Relaxed structures from a DFT study of Se on N's site at the prismatic stacking fault on (11-20) in GaN (P63mc)

They can include metastable forms and reference structures, such as a clean host or a free molecule. Learned potentials proposed many of the starting structures, and made any amorphous part.

A guest at one site (Ga120N119Se, charge +1), relaxed in r2SCAN:
240
Lattice="10.3685 0 0 0 11.0286 0 -2.5921 0 24.0629" pbc="T T T"
Ga 0.019 0.918 0.731
Se 3.253 0.924 0.731
Ga 5.589 0.918 0.731
N 8.416 0.92 0.731
N 0.632 4.591 0.731
Ga 2.58 4.587 0.731
N 5.801 4.583 0.731
Ga 7.756 4.601 0.731
Ga -0.011 6.434 0.731
N 3.218 6.422 0.731
Ga 5.172 6.427 0.731
N 8.404 6.436 0.731
Ga 2.464 9.771 0.731
N 0.568 10.06 0.731
N 5.892 10.059 0.731
Ga 7.843 10.063 0.731
Ga -0.029 3.717 2.337
Ga 5.188 3.68 2.341
N 8.406 3.707 2.33
N 0.632 7.335 2.332
N 5.812 7.339 2.327
Ga 7.763 7.338 2.333
Ga 5.188 9.178 2.328
N 8.406 9.175 2.35
N 0.568 1.858 2.367
N 5.892 1.858 2.368
Ga 7.843 1.86 2.368
N 3.223 3.738 2.374
Ga 2.584 7.29 2.361
N 3.224 9.126 2.36
Ga -0.028 9.164 2.363
Ga 2.463 2.005 2.628
Ga 5.189 0.924 3.936
N 8.407 0.91 3.948
N 0.633 4.599 3.934
N 5.814 4.595 3.93
Ga 7.764 4.604 3.939
Ga -0.015 6.434 3.939
Ga 5.185 6.435 3.936
N 8.404 6.437 3.928
N 0.634 10.106 3.923
Ga 2.583 10.106 3.935
N 5.802 10.109 3.915
Ga 7.757 10.105 3.933
Ga -0.028 0.902 3.967
N 3.225 0.926 4.002
Ga 2.585 4.639 3.982
N 3.234 6.444 3.96
N 0.635 1.837 5.532
N 5.815 1.838 5.526
Ga 7.765 1.845 5.537
Ga -0.009 3.675 5.53
N 3.224 3.68 5.539
Ga 5.179 3.676 5.53
N 8.408 3.68 5.518
N 0.632 7.355 5.52
Ga 2.584 7.372 5.541
N 5.818 7.356 5.519
Ga 7.77 7.36 5.525
Ga -0.008 9.189 5.529
N 3.224 9.205 5.525
Ga 5.176 9.191 5.524
N 8.407 9.197 5.518
Ga 2.587 1.845 5.601
Ga -0.012 0.909 7.122
Ga 5.181 0.908 7.12
N 8.409 0.929 7.114
N 0.634 4.592 7.11
Ga 2.584 4.618 7.125
N 5.819 4.593 7.109
Ga 7.769 4.612 7.11
Ga -0.009 6.425 7.111
N 3.227 6.449 7.115
Ga 5.178 6.427 7.11
N 8.411 6.444 7.107
N 0.634 10.106 7.109
Ga 2.584 10.125 7.12
N 5.819 10.105 7.106
Ga 7.768 10.124 7.11
N 3.233 0.924 7.151
N 0.647 1.84 8.694
N 5.833 1.84 8.693
Ga 2.589 1.865 8.733
Ga 7.774 1.863 8.713
Ga -0.003 3.662 8.71
N 3.24 3.686 8.697
Ga 5.183 3.662 8.71
N 8.423 3.685 8.688
N 0.647 7.352 8.687
Ga 2.59 7.377 8.714
N 5.832 7.352 8.688
Ga 7.774 7.375 8.706
Ga -0.003 9.174 8.709
N 3.24 9.197 8.693
Ga 5.183 9.174 8.708
N 8.423 9.198 8.687
Ga 0.005 0.936 10.254
Ga 5.192 0.938 10.255
N 3.252 0.979 10.266
N 8.434 0.977 10.254
N 0.658 4.546 10.252
N 5.842 4.546 10.253
Ga 2.598 4.588 10.257
Ga 7.782 4.586 10.251
Ga 0.006 6.453 10.251
N 3.25 6.495 10.257
Ga 5.191 6.453 10.252
N 8.434 6.494 10.252
N 0.658 10.057 10.252
Ga 2.599 10.098 10.256
N 5.842 10.058 10.252
Ga 7.782 10.097 10.251
Ga 2.599 0.935 12.107
Ga 7.783 0.936 12.1
N 0.659 0.976 12.093
N 5.843 0.976 12.097
N 3.251 4.545 12.098
N 8.434 4.544 12.094
Ga 0.006 4.586 12.098
Ga 5.191 4.586 12.101
N 0.658 6.494 12.094
Ga 2.599 6.454 12.103
N 5.843 6.494 12.096
Ga 7.783 6.453 12.099
Ga 0.007 10.097 12.099
N 3.25 10.055 12.099
Ga 5.191 10.097 12.101
N 8.435 10.056 12.095
Ga -0.001 1.862 13.636
Ga 5.184 1.862 13.643
Ga 2.592 3.661 13.644
Ga 7.775 3.661 13.641
Ga -0.001 7.376 13.641
Ga 5.184 7.375 13.645
Ga 2.592 9.173 13.646
Ga 7.776 9.174 13.643
N 3.242 1.839 13.661
N 8.425 1.839 13.657
N 0.649 3.684 13.655
N 5.833 3.684 13.659
N 3.242 7.352 13.662
N 8.425 7.352 13.659
N 0.649 9.197 13.658
N 5.833 9.197 13.66
N 0.639 0.928 15.224
Ga 2.588 0.91 15.238
N 5.822 0.929 15.236
Ga 7.77 0.91 15.235
Ga -0.006 4.613 15.233
N 3.23 4.592 15.238
Ga 5.179 4.612 15.24
N 8.414 4.592 15.236
N 0.638 6.444 15.234
Ga 2.587 6.424 15.241
N 5.821 6.444 15.239
Ga 7.77 6.425 15.239
Ga -0.005 10.125 15.236
N 3.229 10.106 15.24
Ga 5.179 10.125 15.24
N 8.414 10.106 15.237
Ga -0.004 1.848 16.797
N 3.23 1.841 16.823
Ga 5.181 1.846 16.817
N 8.412 1.841 16.819
N 0.637 3.683 16.817
Ga 2.59 3.677 16.821
N 5.82 3.682 16.826
Ga 7.772 3.677 16.819
Ga -0.004 7.36 16.816
N 3.229 7.353 16.828
Ga 5.181 7.359 16.823
N 8.412 7.353 16.826
N 0.637 9.194 16.821
Ga 2.589 9.189 16.823
N 5.82 9.195 16.827
Ga 7.772 9.189 16.82
N 0.641 0.916 18.375
Ga 2.592 0.918 18.402
N 5.817 0.922 18.411
Ga 7.767 0.919 18.397
N -1.958 4.598 18.414
Ga -0.006 4.606 18.395
N 3.227 4.599 18.416
Ga 5.179 4.601 18.411
N 0.635 6.441 18.41
Ga 2.588 6.436 18.412
N 5.819 6.437 18.419
Ga 7.77 6.435 18.409
N -1.958 10.112 18.416
Ga -0.006 10.113 18.401
N 3.227 10.111 18.42
Ga 5.179 10.113 18.41
Ga -0.006 1.841 19.925
N -1.957 1.839 19.994
N 3.223 1.84 20.001
Ga 5.173 1.842 19.988
N 0.632 3.677 19.987
Ga 2.587 3.678 19.996
N 5.816 3.676 20.008
Ga 7.767 3.677 19.995
N -1.96 7.357 20.006
Ga -0.008 7.369 19.984
N 3.226 7.358 20.008
Ga 5.178 7.357 20
N 0.632 9.202 20.001
Ga 2.583 9.193 20.002
N 5.815 9.194 20.008
Ga 7.768 9.191 19.996
N 0.633 0.924 21.524
Ga -0.007 4.638 21.543
Ga 2.597 0.925 21.589
N 5.815 0.908 21.577
Ga 7.749 0.903 21.557
N -1.959 4.6 21.59
N 3.222 4.596 21.595
Ga 5.172 4.602 21.586
N 0.642 6.443 21.565
Ga 2.593 6.435 21.589
N 5.812 6.436 21.597
Ga 7.761 6.435 21.586
N -1.958 10.107 21.602
Ga -0.009 10.105 21.59
N 3.21 10.11 21.61
Ga 5.165 10.104 21.591
Ga -0.13 2.004 22.897
N -2.024 1.858 23.158
N 3.3 1.858 23.158
Ga 5.251 1.859 23.157
N 0.631 3.737 23.151
Ga 2.596 3.68 23.184
N 5.814 3.706 23.195
Ga 7.748 3.717 23.188
N -1.96 7.335 23.192
Ga -0.008 7.289 23.164
N 3.219 7.339 23.199
Ga 5.171 7.337 23.191
N 0.632 9.125 23.166
Ga 2.596 9.178 23.197
N 5.814 9.174 23.175
Ga 7.749 9.164 23.162

A guest at one site (Ga120N119Se, charge +1), relaxed in r2SCAN:
240
Lattice="10.3685 0 0 0 11.0286 0 -2.5921 0 24.0629" pbc="T T T"
Ga 5.187 0.905 0.737
Ga -0.029 6.473 0.746
N 8.405 6.462 0.739
N 0.631 10.091 0.742
N 5.811 10.095 0.736
Ga 7.762 10.094 0.743
Ga -0.029 0.891 0.772
N 3.223 0.853 0.769
N 8.405 0.902 0.759
N 0.567 4.614 0.776
N 5.892 4.615 0.777
Ga 7.842 4.616 0.777
Ga 5.187 6.436 0.75
N 3.223 6.493 0.783
Ga 2.584 10.046 0.771
Ga 2.462 4.76 1.038
N 0.633 1.834 2.333
Ga 2.582 1.833 2.344
N 5.801 1.837 2.325
Ga 7.756 1.832 2.343
Ga 5.188 3.681 2.346
N 0.632 7.356 2.344
N 5.814 7.352 2.34
Ga 7.763 7.359 2.348
Ga -0.016 9.191 2.348
Ga 5.184 9.191 2.345
N 8.403 9.192 2.337
Ga -0.029 3.659 2.376
N 3.225 3.681 2.411
N 8.406 3.665 2.357
Ga 2.584 7.394 2.391
N 3.233 9.199 2.37
Ga -0.009 0.918 3.938
N 3.223 0.931 3.933
Ga 5.175 0.92 3.933
N 8.407 0.923 3.926
N 0.634 4.595 3.94
N 5.814 4.595 3.934
Ga 7.764 4.599 3.946
Ga -0.01 6.433 3.939
N 3.224 6.434 3.947
Ga 5.178 6.434 3.939
N 8.408 6.434 3.926
N 0.631 10.112 3.928
N 5.818 10.114 3.927
Ga 7.769 10.114 3.934
Ga 2.586 4.598 4.009
Ga 2.583 10.126 3.95
N 0.633 1.838 5.519
Ga 2.586 1.843 5.534
N 5.818 1.837 5.516
Ga 7.77 1.842 5.524
Ga -0.01 3.673 5.536
Ga 5.183 3.673 5.534
N 8.408 3.68 5.525
N 0.634 7.353 5.52
Ga 2.586 7.364 5.54
N 5.818 7.354 5.52
Ga 7.771 7.359 5.524
Ga -0.007 9.19 5.525
N 3.226 9.199 5.526
Ga 5.18 9.191 5.524
N 8.41 9.195 5.517
N 3.232 3.674 5.561
Ga -0.008 0.908 7.108
N 3.228 0.927 7.113
Ga 5.178 0.908 7.107
N 8.412 0.928 7.106
N 0.635 4.592 7.113
Ga 2.584 4.613 7.133
N 5.821 4.592 7.112
Ga 7.769 4.611 7.112
Ga -0.008 6.425 7.109
N 3.228 6.444 7.116
Ga 5.178 6.425 7.11
N 8.412 6.444 7.107
N 0.635 10.105 7.107
Ga 2.585 10.125 7.114
N 5.82 10.105 7.107
Ga 7.769 10.124 7.106
N 0.648 1.837 8.686
N 5.832 1.837 8.686
Ga 2.59 1.86 8.709
Ga 7.774 1.86 8.704
Ga -0.003 3.658 8.707
N 3.241 3.681 8.7
Ga 5.183 3.659 8.708
N 8.424 3.682 8.688
N 0.648 7.353 8.686
Ga 2.59 7.377 8.711
N 5.832 7.353 8.687
Ga 7.774 7.376 8.704
Ga -0.003 9.174 8.704
N 3.24 9.198 8.69
Ga 5.183 9.174 8.704
N 8.424 9.198 8.685
Ga 0.006 0.936 10.247
Ga 5.19 0.936 10.248
N 8.434 0.977 10.25
N 0.658 4.545 10.248
Ga 7.782 4.584 10.247
Ga 0.006 6.453 10.246
Ga 5.19 6.452 10.249
N 8.434 6.492 10.249
N 0.658 10.057 10.249
Ga 7.782 10.098 10.247
N 3.25 0.976 10.253
N 5.842 4.544 10.252
Ga 2.598 4.584 10.255
N 3.25 6.493 10.254
Ga 2.598 10.098 10.25
N 5.842 10.057 10.251
Ga 2.598 0.936 12.098
Ga 7.782 0.936 12.095
N 0.658 0.976 12.091
N 5.842 0.977 12.093
N 3.251 4.545 12.096
N 8.434 4.543 12.091
Ga 0.005 4.583 12.088
Ga 5.191 4.585 12.096
N 0.658 6.493 12.09
Ga 2.598 6.453 12.098
N 5.842 6.493 12.094
Ga 7.782 6.452 12.094
Ga 0.006 10.097 12.093
N 3.25 10.057 12.095
Ga 5.19 10.098 12.096
N 8.434 10.057 12.092
Ga -0.002 1.859 13.635
Ga 5.182 1.86 13.639
N 0.649 3.681 13.643
Ga 2.591 3.659 13.638
Ga 7.773 3.659 13.634
Ga -0.002 7.377 13.633
Ga 5.183 7.376 13.64
Ga 2.591 9.175 13.641
Ga 7.774 9.174 13.638
N 3.24 1.837 13.659
N 8.424 1.837 13.656
N 5.832 3.682 13.655
N 3.24 7.353 13.658
N 8.424 7.353 13.656
N 0.648 9.198 13.654
N 5.832 9.198 13.658
N 0.636 0.927 15.231
Ga 2.585 0.908 15.237
N 5.819 0.928 15.237
Ga 7.768 0.908 15.234
Ga -0.008 4.613 15.211
N 3.229 4.593 15.233
Ga 5.177 4.611 15.231
N 8.411 4.592 15.229
N 0.636 6.444 15.227
Ga 2.586 6.425 15.235
N 5.819 6.444 15.237
Ga 7.768 6.425 15.233
Ga -0.007 10.125 15.23
N 3.228 10.105 15.238
Ga 5.177 10.124 15.237
N 8.411 10.105 15.236
Ga -0.007 1.843 16.809
N 3.226 1.837 16.828
Ga 5.178 1.842 16.819
N 8.409 1.838 16.823
N 0.64 3.674 16.783
Ga 2.591 3.673 16.811
N 5.816 3.68 16.819
Ga 7.766 3.674 16.806
Ga -0.007 7.364 16.804
N 3.226 7.354 16.824
Ga 5.179 7.359 16.819
N 8.41 7.353 16.822
N 0.634 9.199 16.818
Ga 2.588 9.191 16.82
N 5.818 9.195 16.826
Ga 7.77 9.19 16.818
Ga -0.006 4.598 18.334
N 0.631 0.931 18.411
Ga 2.583 0.92 18.411
N 5.814 0.923 18.417
Ga 7.767 0.918 18.405
N -1.958 4.595 18.403
N 3.222 4.595 18.411
Ga 5.172 4.599 18.398
N 0.631 6.434 18.397
Ga 2.586 6.434 18.405
N 5.815 6.434 18.417
Ga 7.766 6.433 18.404
N -1.961 10.112 18.415
Ga -0.009 10.126 18.393
N 3.225 10.114 18.418
Ga 5.177 10.114 18.409
N 0.633 3.681 19.933
N -1.959 1.834 20.011
Ga -0.01 1.833 19.999
N 3.209 1.837 20.019
Ga 5.164 1.832 20.001
Ga 2.596 3.681 19.998
N 5.814 3.665 19.986
Ga 7.748 3.659 19.967
N -1.96 7.356 19.999
Ga -0.008 7.394 19.952
N 3.222 7.352 20.004
Ga 5.171 7.359 19.995
N 0.641 9.199 19.974
Ga 2.592 9.191 19.999
N 5.811 9.192 20.006
Ga 7.76 9.191 19.995
Ga -0.13 4.76 21.306
N 0.631 0.853 21.575
Ga 2.595 0.905 21.607
N 5.813 0.902 21.585
Ga 7.748 0.891 21.571
N -2.025 4.614 21.567
N 3.3 4.615 21.567
Ga 5.25 4.616 21.566
Ga 2.595 6.436 21.594
N 0.63 6.493 21.56
N 5.813 6.462 21.604
Ga 7.747 6.473 21.597
Ga -0.009 10.046 21.573
N -1.961 10.091 21.602
N 3.219 10.095 21.608
Ga 5.17 10.094 21.601
Ga -0.129 1.498 23.203
N -2.025 1.788 23.203
N 3.299 1.786 23.203
Ga 5.25 1.79 23.203
Se 0.66 3.68 23.203
Ga 2.996 3.674 23.203
N 5.823 3.676 23.203
Ga 7.794 3.675 23.203
N -1.961 7.347 23.203
Ga -0.013 7.343 23.203
N 3.208 7.339 23.203
Ga 5.164 7.357 23.203
N 0.624 9.178 23.203
Ga 2.579 9.183 23.203
N 5.811 9.192 23.203
Ga 7.764 9.19 23.203
